Relaxed point defects in SiS2 (I-42d)

Each is one defect in a periodic cell, named by the atoms that it adds and removes. Nearby atoms may have rearranged, and its site needn't be the most stable one. Unless it was free, the lattice is the bulk crystal's, which may come from another functional.

Nb in place of one Si atom (NbS32Si15, charge +1), loosely relaxed in r2SCAN:
48
Lattice="-11.111 0 0 0 -11.111 0 -5.5555 -5.5555 8.6937" pbc="T T T"
Si -5.555 -11.103 0.011
Nb -11.101 -0.014 0.004
S -4.352 -9.727 1.106
S -6.763 -6.95 1.086
S -1.207 -6.959 1.08
S -9.918 -4.186 1.095
S -4.358 -4.168 1.093
S -6.761 -1.387 1.085
S -9.802 -9.598 1.161
S -1.317 -1.522 1.158
Si -5.548 -8.316 2.183
Si -11.09 -8.239 2.249
Si -11.144 -2.885 2.245
Si -5.568 -2.785 2.178
S -9.777 -12.685 3.23
S -4.131 -7.12 3.248
S -4.177 -12.698 3.283
S -12.443 -9.541 3.254
S -6.931 -9.514 3.292
S -9.706 -7.043 3.322
S -12.539 -4.069 3.318
S -6.971 -3.977 3.261
Si -8.358 -13.863 4.324
Si -13.865 -8.346 4.324
Si -8.321 -8.304 4.367
Si -2.801 -2.802 4.365
S -12.685 -12.535 5.437
S -7.15 -12.483 5.405
S -9.542 -9.692 5.434
S -3.967 -9.733 5.402
S -12.596 -6.963 5.365
S -7.129 -6.891 5.448
S -3.987 -4.224 5.446
S -9.618 -4.123 5.383
Si -13.782 -5.575 6.439
Si -8.424 -5.52 6.445
Si -13.881 -11.12 6.508
Si -8.348 -11.096 6.513
S -7.038 -15.358 7.519
S -15.123 -6.865 7.545
S -12.488 -15.457 7.595
S -15.28 -12.319 7.593
S -9.718 -12.308 7.607
S -12.501 -9.907 7.594
S -6.937 -9.904 7.594
S -9.711 -6.743 7.608
Si -11.117 -11.108 8.692
Si -5.561 -11.119 8.677

Nb in place of one Si atom (NbS32Si15, charge -1, atomic moments summing to 1.6 μB), relaxed in r2SCAN:
48
Lattice="-11.111 0 0 0 -11.111 0 -5.5555 -5.5555 8.6937" pbc="T T T"
Si -5.555 -11.107 0.012
Si -5.558 -5.555 -0.001
Nb -11.109 -0.003 0.003
S -4.358 -9.74 1.138
S -9.719 -9.51 1.13
S -6.756 -6.957 1.082
S -1.178 -6.932 1.099
S -9.947 -4.189 1.108
S -4.36 -4.165 1.091
S -1.396 -1.597 1.136
S -6.756 -1.386 1.114
Si -10.988 -8.256 2.188
Si -5.542 -8.319 2.2
Si -11.243 -2.856 2.191
Si -5.57 -2.787 2.197
S -9.803 -12.695 3.175
S -12.417 -9.531 3.185
S -4.112 -7.124 3.239
S -6.989 -3.98 3.248
S -4.184 -12.742 3.33
S -6.926 -9.474 3.335
S -9.714 -7.008 3.377
S -12.514 -4.097 3.385
Si -13.803 -8.346 4.289
Si -8.415 -2.758 4.289
Si -8.324 -8.248 4.397
Si -13.91 -2.861 4.403
S -12.564 -6.952 5.309
S -9.648 -4.147 5.316
S -12.687 -12.552 5.449
S -7.19 -12.482 5.362
S -9.544 -9.677 5.438
S -3.924 -9.739 5.354
S -7.139 -6.869 5.509
S -3.974 -4.255 5.51
Si -13.88 -11.122 6.491
Si -8.348 -11.092 6.491
Si -13.805 -5.679 6.504
Si -8.401 -5.425 6.501
S -12.474 -15.487 7.584
S -7.136 -15.273 7.556
S -15.287 -12.305 7.567
S -9.712 -12.304 7.607
S -12.503 -9.914 7.598
S -6.933 -9.908 7.56
S -15.054 -6.944 7.566
S -9.729 -6.718 7.59
Si -5.563 -11.111 8.678

Nb in place of one Si atom (NbS32Si15, charge -3, atomic moments summing to 1.6 μB), relaxed in r2SCAN:
48
Lattice="-11.111 0 0 0 -11.111 0 -5.5555 -5.5555 8.6937" pbc="T T T"
Si -5.601 -11.109 0.003
Si -5.547 -5.482 0.028
S -1.162 -6.961 0.947
S -1.186 -1.523 0.919
S -4.41 -9.671 1.057
S -9.779 -9.6 1.056
S -6.783 -6.906 1.056
S -9.92 -4.328 1.129
S -4.318 -4.152 1.142
S -6.687 -1.358 1.236
Si -11.041 -8.313 2.07
Si -11.205 -2.831 2.096
Si -5.59 -8.298 2.155
Si -5.426 -2.69 2.294
S -9.686 -12.723 3.086
S -12.509 -9.524 3.062
S -4 -12.629 3.245
S -4.154 -7.112 3.178
S -6.962 -9.457 3.314
S -9.79 -7.074 3.325
S -6.853 -3.943 3.324
S -12.46 -3.913 3.381
Si -2.706 -8.32 4.225
Si -8.393 -2.788 4.277
Si -8.383 -8.255 4.377
Si -13.857 -13.873 4.68
S -12.63 -6.912 5.231
S -9.665 -4.189 5.238
S -12.493 -12.191 5.305
S -7.199 -12.504 5.393
S -9.566 -9.71 5.423
S -3.905 -9.662 5.363
S -7.21 -6.879 5.494
S -4.51 -4.939 6.032
Si -8.341 -11.092 6.493
Si -13.756 -11.01 6.456
Si -8.456 -5.408 6.525
Si -13.948 -5.985 6.703
S -15.196 -12.292 7.429
S -12.575 -15.603 7.545
S -6.884 -9.909 7.506
S -9.71 -12.262 7.642
S -9.805 -6.735 7.56
S -7.326 -15.28 7.676
S -12.491 -9.795 7.705
S -14.699 -7.362 8.025
Nb -5.31 -5.583 8.241
Si -5.487 -11.143 8.583

Nb in place of one Si atom (NbS32Si15, charge -2, atomic moments summing to 0.8 μB), loosely relaxed in r2SCAN:
48
Lattice="-11.111 0 0 0 -11.111 0 -5.5555 -5.5555 8.6937" pbc="T T T"
Si -5.578 -11.108 0.01
Si -5.551 -5.483 0.02
S -1.169 -1.523 0.918
S -1.174 -6.969 0.971
S -4.381 -9.675 1.057
S -9.748 -9.561 1.115
S -6.779 -6.911 1.053
S -9.909 -4.321 1.119
S -4.322 -4.151 1.129
S -6.696 -1.359 1.205
Si -11.065 -8.289 2.128
Si -5.572 -8.29 2.148
Si -11.181 -2.851 2.118
Si -5.446 -2.705 2.276
S -9.689 -12.724 3.105
S -12.499 -9.527 3.119
S -4.023 -12.625 3.22
S -4.151 -7.096 3.189
S -6.94 -9.478 3.286
S -9.768 -7.063 3.316
S -12.472 -3.951 3.344
S -6.857 -3.955 3.323
Si -2.729 -8.313 4.248
Si -8.364 -8.281 4.348
Si -8.38 -2.791 4.285
Si -13.882 -13.895 4.611
S -12.535 -12.243 5.303
S -12.64 -6.9 5.253
S -9.665 -4.183 5.263
S -7.19 -12.503 5.394
S -9.558 -9.714 5.399
S -3.924 -9.657 5.38
S -7.202 -6.893 5.464
S -4.505 -4.872 6.094
Si -8.343 -11.093 6.488
Si -13.779 -11.033 6.451
Si -8.474 -5.468 6.486
Si -13.914 -5.914 6.696
S -15.215 -12.3 7.441
S -6.897 -9.918 7.526
S -12.544 -15.576 7.558
S -7.252 -15.319 7.573
S -9.726 -12.261 7.618
S -9.793 -6.758 7.572
S -12.495 -9.814 7.67
S -14.78 -7.285 8.003
Nb -16.428 -5.53 8.339
Si -5.498 -11.15 8.596

Nb in place of one Si atom (NbS32Si15, atomic moments summing to 0.8 μB), loosely relaxed in r2SCAN:
48
Lattice="-11.111 0 0 0 -11.111 0 -5.5555 -5.5555 8.6937" pbc="T T T"
Si -5.553 -11.105 0.019
Nb -11.106 -0.01 0.002
S -4.347 -9.731 1.121
S -6.759 -6.953 1.083
S -1.197 -6.945 1.077
S -9.927 -4.19 1.092
S -4.361 -4.165 1.092
S -6.766 -1.385 1.1
S -9.779 -9.608 1.22
S -1.34 -1.522 1.207
Si -5.544 -8.317 2.191
Si -11.058 -8.245 2.222
Si -11.174 -2.875 2.222
Si -5.57 -2.783 2.187
S -9.773 -12.704 3.217
S -12.447 -9.52 3.238
S -4.18 -12.71 3.296
S -6.924 -9.503 3.307
S -4.134 -7.116 3.255
S -9.711 -7.029 3.34
S -12.518 -4.081 3.35
S -6.967 -3.982 3.266
Si -13.848 -8.337 4.324
Si -8.373 -2.762 4.322
Si -8.33 -8.289 4.367
Si -2.791 -2.817 4.369
S -12.582 -6.953 5.341
S -12.682 -12.528 5.432
S -7.16 -12.479 5.39
S -9.549 -9.695 5.426
S -3.957 -9.736 5.389
S -9.63 -4.14 5.356
S -7.149 -6.895 5.462
S -3.966 -4.221 5.462
Si -13.883 -11.121 6.5
Si -8.348 -11.093 6.501
Si -13.789 -5.608 6.467
Si -8.416 -5.492 6.47
S -7.043 -15.332 7.472
S -15.137 -6.888 7.482
S -12.479 -15.468 7.601
S -15.283 -12.32 7.581
S -9.715 -12.306 7.605
S -12.504 -9.91 7.597
S -6.937 -9.9 7.578
S -9.72 -6.736 7.612
Si -11.116 -11.109 8.691
Si -5.562 -11.115 8.671

Cu in place of one Si atom (CuS32Si15, charge -3), relaxed in r2SCAN:
48
Lattice="-11.111 0 0 0 -11.111 0 -5.5555 -5.5555 8.6937" pbc="T T T"
Si -11.117 -5.555 0.023
Cu -11.109 -0.005 -0.001
S -4.366 -9.738 1.124
S -6.762 -6.954 1.075
S -1.167 -6.945 1.11
S -9.955 -4.173 1.115
S -4.355 -4.17 1.086
S -1.322 -1.468 1.132
S -6.75 -1.391 1.095
S -9.808 -9.65 1.152
Si -10.98 -8.366 2.146
Si -11.25 -2.737 2.136
Si -5.564 -8.341 2.194
Si -5.555 -2.769 2.189
S -9.73 -12.69 3.187
S -12.489 -9.531 3.204
S -4.155 -12.719 3.286
S -6.966 -9.503 3.285
S -4.169 -7.135 3.26
S -6.939 -3.974 3.264
S -9.764 -7.063 3.381
S -12.448 -4.032 3.391
Si -13.821 -8.329 4.311
Si -8.408 -2.784 4.31
Si -8.346 -8.261 4.379
Si -13.887 -2.849 4.382
S -12.63 -6.906 5.307
S -9.595 -4.217 5.307
S -12.696 -12.497 5.434
S -7.169 -12.513 5.402
S -9.54 -9.726 5.425
S -3.957 -9.707 5.405
S -7.139 -6.943 5.497
S -3.976 -4.185 5.492
Si -13.902 -11.104 6.5
Si -8.331 -11.111 6.496
Si -8.29 -5.413 6.548
Si -13.918 -5.685 6.554
S -7.001 -15.345 7.531
S -12.482 -15.498 7.571
S -15.282 -12.3 7.589
S -9.715 -12.313 7.615
S -12.502 -9.907 7.607
S -6.935 -9.919 7.574
S -15.183 -6.863 7.566
S -9.711 -6.711 7.588
Si -11.114 -11.111 8.692
Si -11.108 -5.555 8.669

Cu in place of one Si atom (CuS32Si15, charge -1), relaxed in r2SCAN:
48
Lattice="-11.111 0 0 0 -11.111 0 -5.5555 -5.5555 8.6937" pbc="T T T"
Si -5.548 -11.106 0.035
Si -5.559 -5.556 0.001
S -9.847 -9.534 0.927
S -1.277 -1.564 0.944
S -6.765 -6.951 1.083
S -1.232 -6.898 1.079
S -9.913 -4.219 1.089
S -4.35 -4.173 1.087
S -6.751 -1.38 1.137
S -4.355 -9.735 1.159
Si -11.086 -8.323 2.078
Si -11.175 -2.8 2.095
Si -5.562 -8.321 2.201
Si -5.546 -2.782 2.192
S -9.75 -12.705 3.184
S -12.48 -9.527 3.199
S -4.141 -12.721 3.29
S -6.963 -9.499 3.297
S -9.752 -7.116 3.271
S -4.161 -7.11 3.268
S -12.487 -4.017 3.303
S -6.936 -3.988 3.267
Si -13.843 -8.319 4.313
Si -8.383 -2.789 4.306
Si -8.356 -8.288 4.382
Si -13.877 -2.831 4.387
S -12.676 -12.505 5.434
S -7.166 -12.518 5.397
S -9.565 -9.729 5.416
S -3.954 -9.703 5.399
S -12.653 -6.94 5.42
S -9.562 -4.192 5.387
S -7.15 -6.923 5.49
S -3.969 -4.201 5.503
Si -13.886 -11.103 6.497
Si -8.348 -11.116 6.489
Si -13.86 -5.592 6.608
Si -8.343 -5.496 6.594
S -6.937 -9.912 7.537
S -12.427 -15.445 7.596
S -15.29 -12.302 7.554
S -9.72 -12.315 7.609
S -12.501 -9.905 7.608
S -9.752 -6.754 7.615
S -7.098 -15.381 7.719
S -15.063 -6.814 7.785
Si -5.569 -11.111 8.662
Cu -5.553 -5.563 8.692

Cu in place of one Si atom (CuS32Si15, charge +1), loosely relaxed in r2SCAN:
48
Lattice="-11.111 0 0 0 -11.111 0 -5.5555 -5.5555 8.6937" pbc="T T T"
Cu -11.124 -11.122 0.936
S -4.376 -9.696 1.007
S -6.799 -6.912 0.976
S -4.332 -4.197 0.983
S -6.752 -1.406 0.986
S -1.232 -6.938 1.067
S -9.902 -4.18 1.082
S -9.796 -9.471 1.308
S -1.356 -1.642 1.331
Si -5.611 -8.299 2.061
Si -5.515 -2.79 2.052
Si -11.111 -8.162 2.306
Si -11.137 -2.952 2.312
S -4.038 -12.702 3.073
S -7.074 -9.499 3.087
S -4.244 -7.115 3.209
S -6.863 -3.977 3.214
S -12.499 -9.43 3.344
S -9.743 -12.799 3.361
S -9.798 -6.944 3.464
S -12.438 -4.159 3.489
Si -8.398 -8.314 4.306
Si -13.845 -2.784 4.306
Si -8.184 -13.872 4.362
Si -2.923 -8.337 4.352
S -12.698 -12.475 5.395
S -7.017 -12.41 5.37
S -4.104 -9.783 5.372
S -9.549 -9.735 5.39
S -7.027 -7.096 5.38
S -4.085 -4.036 5.359
S -12.947 -6.992 5.629
S -9.225 -4.119 5.678
Si -13.94 -11.107 6.473
Si -8.301 -11.094 6.472
Si -8.107 -5.701 6.533
Si -14.083 -5.425 6.495
S -9.709 -12.317 7.518
S -12.522 -9.89 7.516
S -15.833 -6.358 7.51
S -12.579 -15.457 7.579
S -15.281 -12.319 7.606
S -6.948 -9.889 7.603
S -9.602 -6.752 7.642
S -6.276 -4.835 7.552
Si -11.122 -11.105 8.58
Si -11.114 -5.546 8.607
Si -5.565 -11.108 8.68

Cu in place of one Si atom (CuS32Si15, charge +3), loosely relaxed in r2SCAN:
48
Lattice="-11.111 0 0 0 -11.111 0 -5.5555 -5.5555 8.6937" pbc="T T T"
S -6.887 -6.826 0.871
S -4.251 -4.274 0.879
S -4.478 -9.697 1.019
S -1.173 -7.007 1.009
S -9.951 -4.113 1.019
S -6.638 -1.396 1.018
Cu -11.033 -11.182 1.364
S -9.527 -9.376 1.52
S -1.574 -1.737 1.514
Si -5.749 -8.259 1.886
Si -5.364 -2.824 1.898
Si -11.084 -8.03 2.415
Si -11.156 -3.086 2.418
S -3.361 -12.819 2.786
S -7.762 -9.397 2.786
S -4.461 -7.218 3.23
S -9.761 -12.803 3.275
S -12.474 -9.421 3.271
S -6.633 -3.87 3.251
S -9.962 -6.751 3.654
S -12.265 -4.352 3.678
Si -8.095 -13.784 4.296
Si -3.012 -8.424 4.281
Si -8.632 -8.16 4.486
Si -13.614 -2.943 4.485
S -7.017 -12.213 5.218
S -4.113 -9.983 5.208
S -7.026 -7.116 5.37
S -4.095 -4.012 5.366
S -12.571 -12.542 5.513
S -9.679 -9.666 5.518
S -13.1 -7.073 5.602
S -9.11 -4.048 5.62
Si -13.924 -11.153 6.446
Si -8.324 -11.047 6.457
Si -8.004 -5.611 6.536
Si -14.203 -5.505 6.527
S -9.691 -12.341 7.466
S -12.548 -9.863 7.462
S -12.65 -15.525 7.552
S -15.284 -12.341 7.58
S -6.944 -9.87 7.583
S -9.558 -6.69 7.58
S -6.275 -15.926 7.702
S -15.918 -6.326 7.695
Si -11.124 -11.101 8.465
Si -11.109 -5.548 8.512
Si -5.563 -11.109 8.623

Cu in place of one Si atom (CuS32Si15, charge -2, atomic moments summing to 0.8 μB), relaxed in r2SCAN:
48
Lattice="-11.111 0 0 0 -11.111 0 -5.5555 -5.5555 8.6937" pbc="T T T"
Si -5.55 -11.109 0.011
S -9.817 -9.571 1.021
S -1.311 -1.535 1.029
S -4.359 -9.737 1.145
S -6.765 -6.953 1.075
S -1.195 -6.917 1.094
S -9.94 -4.201 1.106
S -4.353 -4.172 1.087
S -6.75 -1.386 1.122
Si -11.021 -8.333 2.108
Si -11.222 -2.777 2.115
Si -5.563 -8.329 2.195
Si -5.552 -2.779 2.194
S -9.75 -12.704 3.184
S -12.476 -9.52 3.194
S -4.148 -12.728 3.294
S -6.967 -9.493 3.293
S -9.76 -7.076 3.336
S -4.163 -7.122 3.259
S -6.943 -3.985 3.265
S -12.465 -4.034 3.358
Si -13.825 -8.319 4.308
Si -8.402 -2.79 4.306
Si -8.354 -8.267 4.381
Si -13.881 -2.845 4.39
S -12.629 -6.917 5.349
S -9.59 -4.206 5.341
S -12.687 -12.503 5.437
S -7.176 -12.518 5.396
S -9.552 -9.723 5.422
S -3.946 -9.701 5.397
S -7.15 -6.926 5.498
S -3.966 -4.2 5.506
Si -13.892 -11.102 6.499
Si -8.342 -11.112 6.492
Si -13.88 -5.652 6.583
Si -8.326 -5.448 6.575
S -12.451 -15.479 7.58
S -7.067 -15.359 7.64
S -15.286 -12.302 7.566
S -9.717 -12.314 7.613
S -12.5 -9.903 7.607
S -6.937 -9.912 7.551
S -9.735 -6.731 7.6
S -15.1 -6.853 7.693
Si -11.115 -11.111 8.692
Si -5.566 -11.109 8.68
Cu -5.553 -5.566 8.692

Cu in place of one Si atom (CuS32Si15, atomic moments summing to 0.8 μB), loosely relaxed in r2SCAN:
48
Lattice="-11.111 0 0 0 -11.111 0 -5.5555 -5.5555 8.6937" pbc="T T T"
Cu -11.145 -11.107 0.895
S -4.372 -9.695 1.003
S -6.786 -6.92 0.996
S -4.34 -4.185 1.006
S -6.757 -1.412 0.987
S -1.233 -6.916 1.086
S -9.89 -4.203 1.099
S -9.804 -9.47 1.3
S -1.337 -1.654 1.311
Si -5.592 -8.306 2.089
Si -5.533 -2.786 2.088
Si -11.096 -8.183 2.28
Si -11.138 -2.928 2.284
S -4.119 -12.685 3.129
S -7.001 -9.519 3.132
S -4.216 -7.104 3.207
S -6.892 -3.995 3.215
S -9.721 -12.8 3.347
S -12.506 -9.429 3.338
S -9.804 -6.97 3.48
S -12.424 -4.133 3.496
Si -8.389 -8.342 4.279
Si -2.737 -2.756 4.274
Si -8.208 -13.89 4.37
Si -2.9 -8.325 4.356
S -4.063 -4.018 5.344
S -12.703 -12.452 5.383
S -7.023 -12.447 5.395
S -9.536 -9.764 5.378
S -4.094 -9.757 5.391
S -7.049 -7.109 5.363
S -12.934 -6.986 5.642
S -9.259 -4.129 5.679
Si -13.94 -11.1 6.477
Si -8.293 -11.107 6.478
Si -8.109 -5.699 6.516
Si -14.091 -5.42 6.486
S -9.711 -12.313 7.537
S -12.518 -9.893 7.533
S -15.858 -6.335 7.451
S -6.292 -4.82 7.473
S -12.584 -15.46 7.59
S -15.282 -12.316 7.601
S -6.941 -9.894 7.596
S -9.602 -6.753 7.641
Si -11.118 -11.103 8.603
Si -11.114 -5.55 8.612
Si -5.561 -11.108 8.693

Cu in place of one Si atom (CuS32Si15, charge +2, atomic moments summing to 0.7 μB), loosely relaxed in r2SCAN:
48
Lattice="-11.111 0 0 0 -11.111 0 -5.5555 -5.5555 8.6937" pbc="T T T"
S -6.824 -6.895 0.872
S -4.413 -9.712 0.974
S -4.345 -4.217 0.971
S -6.747 -1.425 0.967
S -1.206 -6.867 1.099
S -9.936 -4.051 1.075
Cu -11.709 -10.749 1.378
S -9.872 -9.509 1.359
S -1.477 -1.66 1.42
Si -5.681 -8.305 1.956
Si -5.523 -2.814 2.035
Si -11.02 -8.013 2.33
Si -11.15 -2.93 2.422
S -7.275 -9.442 2.928
S -3.988 -12.748 3.057
S -4.292 -7.174 3.138
S -6.86 -3.971 3.235
S -12.373 -9.418 3.3
S -9.767 -12.804 3.493
S -9.774 -6.792 3.519
S -12.449 -4.209 3.508
Si -2.991 -8.419 4.263
Si -8.405 -8.215 4.321
Si -8.134 -13.848 4.417
Si -13.858 -2.858 4.356
S -6.987 -12.293 5.303
S -4.13 -9.891 5.259
S -12.716 -12.534 5.428
S -9.545 -9.636 5.408
S -6.938 -7.076 5.359
S -4.104 -4.125 5.377
S -12.953 -7.111 5.505
S -9.03 -4.055 5.896
Si -8.284 -11.022 6.45
Si -14.053 -5.541 6.448
Si -13.953 -11.127 6.46
Si -8.003 -5.752 6.616
S -12.5 -15.551 7.442
S -12.537 -9.866 7.45
S -9.684 -12.272 7.47
S -15.672 -6.554 7.535
S -15.303 -12.282 7.639
S -6.944 -9.814 7.597
S -9.508 -6.808 7.694
S -6 -5.094 7.78
Si -11.129 -11.081 8.509
Si -11.089 -5.607 8.564
Si -5.569 -11.026 8.683

Pd in place of one Si atom (PdS32Si15, charge -2), relaxed in r2SCAN:
48
Lattice="-11.111 0 0 0 -11.111 0 -5.5555 -5.5555 8.6937" pbc="T T T"
Si -5.547 -11.111 0.065
S -9.75 -9.392 0.841
S -1.377 -1.699 0.872
S -6.755 -6.953 1.08
S -1.207 -6.878 1.07
S -9.932 -4.232 1.082
S -4.355 -4.171 1.094
S -4.361 -9.75 1.214
S -6.741 -1.38 1.188
Si -10.997 -8.288 2.04
Si -11.252 -2.826 2.058
Si -5.555 -8.312 2.223
Si -5.554 -2.799 2.225
S -9.805 -12.73 3.146
S -12.431 -9.5 3.138
S -4.156 -12.768 3.35
S -6.969 -9.455 3.335
S -9.749 -7.053 3.308
S -4.136 -7.104 3.263
S -12.495 -4.063 3.332
S -6.973 -4.004 3.263
Si -13.78 -8.311 4.281
Si -8.439 -2.797 4.282
Si -8.363 -8.228 4.402
Si -13.875 -2.886 4.422
S -7.211 -12.512 5.347
S -3.906 -9.699 5.349
S -12.666 -12.53 5.438
S -9.57 -9.696 5.418
S -12.593 -6.933 5.371
S -9.611 -4.183 5.371
S -7.17 -6.879 5.538
S -3.942 -4.252 5.561
Si -13.873 -11.102 6.469
Si -8.358 -11.107 6.462
Si -13.829 -5.684 6.643
Si -8.371 -5.428 6.636
S -15.297 -12.29 7.498
S -6.93 -9.914 7.486
S -12.419 -15.473 7.612
S -9.717 -12.306 7.605
S -12.499 -9.907 7.604
S -9.775 -6.745 7.616
S -7.246 -15.298 7.819
S -14.934 -6.924 7.846
Si -5.567 -11.106 8.628
Si -11.112 -11.108 8.693
Pd -16.657 -5.563 8.691

Pd in place of one Si atom (PdS32Si15), relaxed in r2SCAN:
48
Lattice="-11.111 0 0 0 -11.111 0 -5.5555 -5.5555 8.6937" pbc="T T T"
Si -5.567 -5.568 0.047
Si -5.552 -11.109 0.058
S -1.147 -1.41 0.945
S -9.99 -9.715 0.953
S -6.767 -6.971 1.128
S -1.261 -6.912 1.091
S -9.893 -4.234 1.092
S -4.357 -4.176 1.125
S -6.752 -1.389 1.149
S -4.356 -9.748 1.183
Si -11.175 -8.372 2.091
Si -11.081 -2.759 2.08
Si -5.561 -8.343 2.237
Si -5.557 -2.785 2.221
S -9.708 -7.209 3.146
S -12.544 -3.924 3.144
S -9.709 -12.648 3.166
S -12.518 -9.587 3.209
S -4.188 -12.699 3.342
S -4.156 -7.137 3.305
S -6.958 -3.985 3.292
S -6.934 -9.542 3.353
Si -13.848 -8.358 4.341
Si -8.4 -2.773 4.309
Si -8.36 -8.335 4.376
Si -13.885 -2.798 4.38
S -12.557 -6.984 5.347
S -9.691 -4.167 5.287
S -7.192 -12.53 5.443
S -3.953 -9.731 5.444
S -7.218 -6.853 5.439
S -3.911 -4.284 5.449
S -12.663 -12.539 5.47
S -9.583 -9.718 5.454
Si -13.883 -11.138 6.535
Si -8.369 -11.112 6.53
Si -13.757 -5.657 6.526
Si -8.473 -5.445 6.491
S -12.444 -15.467 7.608
S -15.301 -12.342 7.586
S -9.73 -12.318 7.646
S -12.508 -9.931 7.64
S -6.94 -9.912 7.571
S -9.746 -6.741 7.621
S -7.296 -15.25 7.659
S -14.917 -6.933 7.733
Pd -5.577 -5.552 8.242
Si -5.574 -11.128 8.678

Pd in place of one Si atom (PdS32Si15, charge +2), relaxed in r2SCAN:
48
Lattice="-11.111 0 0 0 -11.111 0 -5.5555 -5.5555 8.6937" pbc="T T T"
Si -5.562 -11.109 0.008
Si -5.579 -5.575 0.002
S -9.857 -9.533 1.042
S -4.337 -9.765 1.129
S -6.771 -6.972 1.099
S -1.242 -6.937 1.091
S -9.865 -4.215 1.087
S -4.385 -4.172 1.082
S -1.207 -1.532 1.057
S -6.804 -1.374 1.074
Si -11.152 -8.268 2.235
Si -5.544 -8.333 2.186
Si -11.06 -2.853 2.201
Si -5.594 -2.784 2.155
S -4.194 -12.673 3.235
S -12.572 -4.006 3.18
S -9.732 -12.676 3.256
S -12.464 -9.568 3.275
S -6.93 -9.551 3.287
S -9.688 -7.11 3.265
S -4.138 -7.128 3.259
S -6.957 -3.99 3.28
Si -2.783 -8.37 4.339
Si -2.814 -2.774 4.32
Si -8.329 -13.871 4.351
Si -8.313 -8.349 4.38
S -12.689 -12.536 5.409
S -9.548 -9.729 5.438
S -3.997 -9.745 5.425
S -12.633 -7.005 5.448
S -7.122 -6.919 5.448
S -3.987 -4.213 5.397
S -7.126 -12.513 5.471
S -9.577 -4.12 5.464
Si -13.899 -11.147 6.503
Si -8.411 -5.583 6.485
Si -13.785 -5.51 6.453
Si -8.348 -11.107 6.552
S -12.441 -15.412 7.574
S -7.096 -15.407 7.649
S -15.317 -12.358 7.575
S -9.723 -12.33 7.626
S -12.518 -9.94 7.591
S -6.934 -9.891 7.61
S -15.057 -6.773 7.648
S -9.727 -6.794 7.633
Pd -16.639 -16.642 8.674
Si -5.559 -11.124 8.682

Pd in place of one Si atom (PdS32Si15, charge -4), loosely relaxed in r2SCAN:
48
Lattice="-11.111 0 0 0 -11.111 0 -5.5555 -5.5555 8.6937" pbc="T T T"
Si -0.017 -5.618 0.004
S -6.725 -6.956 1.04
S -4.338 -4.168 1.043
S -4.347 -9.745 1.135
S -1.191 -6.948 1.145
S -9.943 -4.242 1.078
S -6.74 -1.391 1.128
S -10.004 -9.806 1.157
S -1.469 -1.677 1.173
Si -11.249 -2.84 2.135
Si -11.019 -8.409 2.159
Si -5.55 -8.346 2.185
Si -5.554 -2.8 2.18
S -9.753 -12.784 3.167
S -12.538 -9.534 3.245
S -7.014 -9.473 3.215
S -6.931 -4.017 3.234
S -4.151 -12.781 3.314
S -9.781 -7.07 3.338
S -4.184 -7.138 3.289
S -12.412 -4.122 3.43
Si -8.411 -2.857 4.323
Si -13.848 -8.33 4.362
Si -8.33 -8.2 4.382
Si -13.851 -2.907 4.379
S -7.21 -12.363 5.164
S -12.691 -12.518 5.425
S -9.547 -9.66 5.434
S -3.981 -9.726 5.445
S -12.611 -6.957 5.352
S -9.477 -4.278 5.425
S -7.085 -6.943 5.482
S -3.916 -4.242 5.49
Si -8.332 -11.095 6.426
Si -13.912 -11.144 6.499
Si -13.896 -5.725 6.617
Si -7.974 -5.338 6.813
S -6.768 -14.77 7.097
S -6.922 -9.962 7.548
S -12.473 -15.508 7.613
S -15.288 -12.365 7.572
S -9.685 -12.319 7.564
S -12.504 -9.934 7.587
S -15.194 -6.825 7.634
S -9.709 -6.695 7.585
Pd -6.379 -16.543 8.522
Si -11.081 -11.119 8.651
Si -11.078 -5.587 8.669

Pd in place of one Si atom (PdS32Si15, charge -3, atomic moments summing to 0.8 μB), relaxed in r2SCAN:
48
Lattice="-11.111 0 0 0 -11.111 0 -5.5555 -5.5555 8.6937" pbc="T T T"
Si -5.547 -11.106 0.025
Pd -11.116 -0.026 0.02
S -9.709 -9.436 0.991
S -1.461 -1.655 1.025
S -6.757 -6.955 1.067
S -1.183 -6.896 1.083
S -9.97 -4.188 1.084
S -4.364 -4.165 1.085
S -6.742 -1.382 1.149
S -4.364 -9.745 1.184
Si -10.95 -8.291 2.082
Si -11.31 -2.798 2.094
Si -5.555 -8.315 2.212
Si -5.564 -2.788 2.216
S -9.808 -12.707 3.134
S -12.439 -9.503 3.128
S -6.967 -9.45 3.325
S -4.141 -7.11 3.254
S -6.983 -3.987 3.253
S -4.171 -12.767 3.352
S -9.761 -7.015 3.375
S -12.475 -4.082 3.401
Si -13.77 -8.317 4.268
Si -8.465 -2.78 4.269
Si -8.354 -8.205 4.399
Si -13.891 -2.901 4.424
S -7.223 -12.499 5.336
S -3.907 -9.702 5.343
S -12.579 -6.919 5.299
S -9.643 -4.197 5.295
S -12.688 -12.524 5.434
S -9.56 -9.688 5.414
S -7.163 -6.88 5.537
S -3.958 -4.246 5.561
Si -13.886 -11.102 6.472
Si -8.357 -11.098 6.461
Si -13.851 -5.727 6.603
Si -8.352 -5.364 6.583
S -15.299 -12.286 7.523
S -6.936 -9.909 7.501
S -12.448 -15.493 7.591
S -7.178 -15.231 7.635
S -9.715 -12.304 7.604
S -12.507 -9.902 7.602
S -9.739 -6.706 7.597
S -14.982 -6.974 7.701
Si -11.116 -11.106 8.684
Si -5.573 -11.099 8.653
